Relaxed crystal structures

Mo5N4 (P63/mmc), relaxed in r2SCAN:
{"group": "P6_3/mmc", "cell": {"a": 2.891, "c": 26.578}, "sites": [["Mo", "2b", 0, 0, 0.25], ["Mo", "4f", "1/3", "2/3", 0.0398], ["Mo", "4f", "1/3", "2/3", 0.1454], ["N", "4f", "1/3", "2/3", 0.5956], ["N", "4f", "1/3", "2/3", 0.6984]]}

Mo5N4 (Cmmm), relaxed in r2SCAN:
{"group": "Cmmm", "cell": {"a": 4.129, "b": 12.292, "c": 4.132}, "sites": [["Mo", "4i", 0, 0.3368, 0], ["Mo", "2c", 0.5, 0, 0.5], ["Mo", "4j", 0, 0.1663, 0.5], ["N", "2b", 0.5, 0, 0], ["N", "4i", 0, 0.1621, 0], ["N", "2d", 0, 0, 0.5]]}

Mo5N4 (Pmm2), relaxed in r2SCAN:
{"group": "Pmm2", "cell": {"a": 2.885, "b": 13.002, "c": 5.153}, "sites": [["Mo", "1a", 0, 0, 0], ["Mo", "1c", 0.5, 0, 0.5048], ["Mo", "2g", 0, 0.221, 0.033], ["Mo", "2h", 0.5, 0.2139, 0.4841], ["Mo", "2g", 0, 0.3906, 0.3433], ["Mo", "2h", 0.5, 0.3943, 0.8845], ["N", "2g", 0, 0.1025, 0.3318], ["N", "2h", 0.5, 0.103, 0.8359], ["N", "2g", 0, 0.302, 0.6857], ["N", "1b", 0, 0.5, 0.037], ["N", "1d", 0.5, 0.5, 0.5269]]}

Mo5N4 (R3m), relaxed in r2SCAN:
{"group": "R3m", "cell": {"a": 5.715, "c": 40.819}, "sites": [["Mo", "3a", 0, 0, 0], ["Mo", "9b", 0.4989, 0.5011, -0.0002], ["Mo", "3a", 0, 0, 0.0692], ["Mo", "9b", 0.511, 0.489, 0.0688], ["Mo", "3a", 0, 0, 0.1382], ["Mo", "9b", 0.4869, 0.5131, 0.138], ["Mo", "3a", 0, 0, 0.2071], ["Mo", "9b", 0.5107, 0.4893, 0.2071], ["Mo", "3a", 0, 0, 0.276], ["Mo", "9b", 0.4991, 0.5009, 0.2761], ["N", "3a", 0, 0, 0.3677], ["N", "9b", 0.8328, 0.1672, 0.0325], ["N", "3a", 0, 0, 0.773], ["N", "9b", 0.1671, 0.8329, 0.1022], ["N", "3a", 0, 0, 0.5091], ["N", "9b", 0.8333, 0.1667, 0.1719], ["N", "3a", 0, 0, 0.9109], ["N", "9b", 0.1666, 0.8334, 0.2426]]}

Mo5N4 (P-31m), relaxed in r2SCAN:
{"group": "P-31m", "cell": {"a": 4.894, "c": 29.424}, "sites": [["Mo", "2c", "1/3", "2/3", 0], ["Mo", "2e", 0, 0, 0.0941], ["Mo", "4h", "1/3", "2/3", 0.0943], ["Mo", "4h", "1/3", "2/3", 0.1889], ["Mo", "2e", 0, 0, 0.2794], ["Mo", "4h", "1/3", "2/3", 0.2829], ["Mo", "6k", 0.6682, 0, 0.3624], ["Mo", "6k", 0.6659, 0, 0.4584], ["N", "6k", 0.3338, 0, 0.0494], ["N", "6k", 0.3335, 0, 0.139], ["N", "6k", 0.664, 0, 0.2371], ["N", "2e", 0, 0, 0.4103], ["N", "4h", "1/3", "2/3", 0.4092]]}

Mo2N (P63/mmc), no spin, relaxed in r2SCAN:
{"group": "P6_3/mmc", "cell": {"a": 2.856, "c": 10.209}, "sites": [["Mo", "4f", "1/3", "2/3", 0.1128], ["N", "2d", "1/3", "2/3", 0.75]]}

Mo5N4 (Pmmn), relaxed in r2SCAN:
{"group": "Pmmn", "origin": 2, "cell": {"a": 2.897, "b": 25.748, "c": 5.182}, "sites": [["Mo", "4e", 0.25, 0.0004, 0.2174], ["Mo", "4e", 0.25, 0.1096, 0.2766], ["Mo", "4e", 0.25, 0.8937, 0.2772], ["Mo", "4e", 0.25, 0.195, 0.5852], ["Mo", "4e", 0.25, 0.8035, 0.8744], ["N", "4e", 0.25, 0.0511, 0.5768], ["N", "4e", 0.25, 0.9441, 0.9133], ["N", "4e", 0.25, 0.1509, 0.9274], ["N", "2a", 0.25, 0.25, 0.2772], ["N", "2b", 0.25, 0.75, 0.2353]]}

Mo5N4 (Cm), relaxed in r2SCAN:
{"group": "Cm", "cell": {"a": 10.325, "b": 2.855, "c": 13.093, "beta": 84.24}, "sites": [["Mo", "2a", 0, 0, 0], ["Mo", "2a", 0.0496, 0, 0.207], ["Mo", "2a", 0.0963, 0, 0.4185], ["Mo", "2a", 0.5254, 0, 0.6063], ["Mo", "2a", 0.572, 0, 0.8142], ["Mo", "2a", 0.2629, 0, 0.0474], ["Mo", "2a", 0.3111, 0, 0.2581], ["Mo", "2a", 0.359, 0, 0.4678], ["Mo", "2a", 0.7862, 0, 0.6534], ["Mo", "2a", 0.8339, 0, 0.8639], ["N", "2a", 0.5999, 0, 0.0875], ["N", "2a", 0.6481, 0, 0.2935], ["N", "2a", 0.1266, 0, 0.69], ["N", "2a", 0.8608, 0, 0.1346], ["N", "2a", 0.9088, 0, 0.3442], ["N", "2a", 0.3863, 0, 0.7387], ["N", "2a", 0.6997, 0, 0.502], ["N", "2a", 0.1756, 0, 0.898]]}

Mo5N4 (P3m1), relaxed in r2SCAN:
{"group": "P3m1", "cell": {"a": 5.722, "c": 27.159}, "sites": [["Mo", "1a", 0, 0, 0], ["Mo", "3d", 0.4988, 0.5012, -0.0009], ["Mo", "1a", 0, 0, 0.1038], ["Mo", "3d", 0.5113, 0.4887, 0.1029], ["Mo", "1a", 0, 0, 0.2076], ["Mo", "3d", 0.4866, 0.5134, 0.2066], ["Mo", "1a", 0, 0, 0.3115], ["Mo", "3d", 0.5137, 0.4863, 0.3105], ["Mo", "1a", 0, 0, 0.4154], ["Mo", "3d", 0.4862, 0.5138, 0.4145], ["Mo", "1a", 0, 0, 0.5192], ["Mo", "3d", 0.5136, 0.4864, 0.5184], ["Mo", "1a", 0, 0, 0.6225], ["Mo", "3d", 0.4889, 0.5111, 0.6222], ["Mo", "1a", 0, 0, 0.7265], ["Mo", "3d", 0.5013, 0.4987, 0.7258], ["Mo", "1b", "1/3", "2/3", 0.8109], ["Mo", "3d", 0.8332, 0.1668, 0.8111], ["Mo", "1b", "1/3", "2/3", 0.9138], ["Mo", "3d", 0.8337, 0.1663, 0.9142], ["N", "1b", "1/3", "2/3", 0.0511], ["N", "3d", 0.8325, 0.1675, 0.0486], ["N", "1c", "2/3", "1/3", 0.159], ["N", "3d", 0.1666, 0.8334, 0.153], ["N", "1b", "1/3", "2/3", 0.2637], ["N", "3d", 0.8333, 0.1667, 0.257], ["N", "1c", "2/3", "1/3", 0.3678], ["N", "3d", 0.1667, 0.8333, 0.3611], ["N", "1b", "1/3", "2/3", 0.4719], ["N", "3d", 0.8335, 0.1665, 0.4652], ["N", "1c", "2/3", "1/3", 0.5752], ["N", "3d", 0.1666, 0.8334, 0.5696], ["N", "1b", "1/3", "2/3", 0.6778], ["N", "3d", 0.8338, 0.1662, 0.6755], ["N", "1a", 0, 0, 0.8627], ["N", "3d", 0.5, 0.5, 0.8626]]}

Mo4N3 (Imm2), no spin, relaxed in r2SCAN:
{"group": "Imm2", "cell": {"a": 2.855, "b": 7.098, "c": 7.492}, "sites": [["Mo", "2a", 0, 0, 0], ["Mo", "4d", 0, 0.2039, 0.3229], ["Mo", "2a", 0, 0, 0.6509], ["N", "2b", 0, 0.5, 0.713], ["N", "4d", 0, 0.2999, 0.0372]]}

Mo5N4 (Pnma), no spin, relaxed in r2SCAN:
{"group": "Pnma", "cell": {"a": 25.865, "b": 2.883, "c": 5.175}, "sites": [["Mo", "4c", 0.0005, 0.25, 0.2182], ["Mo", "4c", 0.1091, 0.25, 0.2751], ["Mo", "4c", 0.8939, 0.25, 0.2766], ["Mo", "4c", 0.1945, 0.25, 0.5863], ["Mo", "4c", 0.8027, 0.25, 0.8657], ["N", "4c", 0.0507, 0.25, 0.5759], ["N", "4c", 0.9439, 0.25, 0.9153], ["N", "4c", 0.1514, 0.25, 0.9299], ["N", "4c", 0.2514, 0.25, 0.281]]}

Mo5N4 (Pmn21), no spin, relaxed in r2SCAN:
{"group": "Pmn2_1", "cell": {"a": 2.874, "b": 13.162, "c": 5.109}, "sites": [["Mo", "2a", 0, -0.0024, 0.605], ["Mo", "2a", 0, 0.1788, 0.2646], ["Mo", "2a", 0, 0.8136, 0.208], ["Mo", "2a", 0, 0.3931, 0.2105], ["Mo", "2a", 0, 0.6043, 0.2702], ["N", "2a", 0, 0.0926, 0.9112], ["N", "2a", 0, 0.2947, 0.5663], ["N", "2a", 0, 0.7189, 0.574], ["N", "2a", 0, 0.5075, 0.9093]]}

Mo5N4 (Pnma), relaxed in r2SCAN:
{"group": "Pnma", "cell": {"a": 25.865, "b": 2.883, "c": 5.175}, "sites": [["Mo", "4c", 0.0005, 0.25, 0.2182], ["Mo", "4c", 0.1091, 0.25, 0.2752], ["Mo", "4c", 0.8939, 0.25, 0.2764], ["Mo", "4c", 0.1945, 0.25, 0.5865], ["Mo", "4c", 0.8027, 0.25, 0.8655], ["N", "4c", 0.0507, 0.25, 0.576], ["N", "4c", 0.9439, 0.25, 0.9151], ["N", "4c", 0.1514, 0.25, 0.9301], ["N", "4c", 0.2514, 0.25, 0.2811]]}

Mo5N4 (P21/c), no spin, relaxed in r2SCAN:
{"group": "P2_1/c", "cell": {"a": 5.786, "b": 5.183, "c": 25.784, "beta": 90.01}, "sites": [["Mo", "4e", 0.1062, 0.1315, 0.1968], ["Mo", "4e", 0.1124, 0.7215, 0.4996], ["Mo", "4e", 0.1265, 0.7203, 0.8915], ["Mo", "4e", 0.1275, 0.0916, 0.3062], ["Mo", "4e", 0.1446, 0.7239, 0.1066], ["Mo", "4e", 0.3564, 0.6306, 0.3027], ["Mo", "4e", 0.3646, 0.2168, 0.0002], ["Mo", "4e", 0.3768, 0.2323, 0.6096], ["Mo", "4e", 0.3756, 0.5791, 0.1955], ["Mo", "4e", 0.3961, 0.2242, 0.394], ["N", "4e", 0.1207, 0.7154, 0.7475], ["N", "4e", 0.123, 0.0793, 0.4478], ["N", "4e", 0.1273, 0.0776, 0.8526], ["N", "4e", 0.1278, 0.0808, 0.0567], ["N", "4e", 0.3721, 0.2283, 0.7499], ["N", "4e", 0.3719, 0.572, 0.0494], ["N", "4e", 0.3771, 0.5654, 0.6553], ["N", "4e", 0.3765, 0.5902, 0.4451]]}
